Relaxed crystal structures

Ba2Sr(PO4)2 (R-3m), relaxed in r2SCAN:
{"group": "R-3m", "cell": {"a": 5.547, "c": 20.773}, "sites": [["Ba", "6c", 0, 0, 0.2072], ["Sr", "3a", 0, 0, 0], ["P", "6c", 0, 0, 0.4035], ["O", "6c", 0, 0, 0.33], ["O", "18h", 0.1521, 0.8479, 0.5712]]}

Ba2Sr(AsO4)2 (R-3m), relaxed in r2SCAN:
{"group": "R-3m", "cell": {"a": 5.726, "c": 21.01}, "sites": [["Ba", "6c", 0, 0, 0.2045], ["Sr", "3a", 0, 0, 0], ["As", "6c", 0, 0, 0.4037], ["O", "6c", 0, 0, 0.324], ["O", "18h", 0.1615, 0.8385, 0.5695]]}

Sr2Ca(PO4)2 (R-3m), relaxed in r2SCAN:
{"group": "R-3m", "cell": {"a": 5.348, "c": 19.52}, "sites": [["Sr", "6c", 0, 0, 0.2049], ["Ca", "3a", 0, 0, 0], ["P", "6c", 0, 0, 0.4037], ["O", "6c", 0, 0, 0.3258], ["O", "18h", 0.1576, 0.8424, 0.5696]]}
